Relaxed crystal structures

CrNi6In (P4/mmm), relaxed in r2SCAN:
{"group": "P4/mmm", "cell": {"a": 3.611, "c": 7.206}, "sites": [["Cr", "1a", 0, 0, 0], ["Ni", "1c", 0.5, 0.5, 0], ["Ni", "1d", 0.5, 0.5, 0.5], ["Ni", "4i", 0, 0.5, 0.2339], ["In", "1b", 0, 0, 0.5]]}

GdNi4Al (Cmmm), relaxed in r2SCAN:
{"group": "Cmmm", "cell": {"a": 4.999, "b": 8.398, "c": 3.986}, "sites": [["Gd", "2a", 0, 0, 0], ["Ni", "4f", 0.25, 0.25, 0.5], ["Ni", "4i", 0, 0.3309, 0], ["Al", "2c", 0.5, 0, 0.5]]}
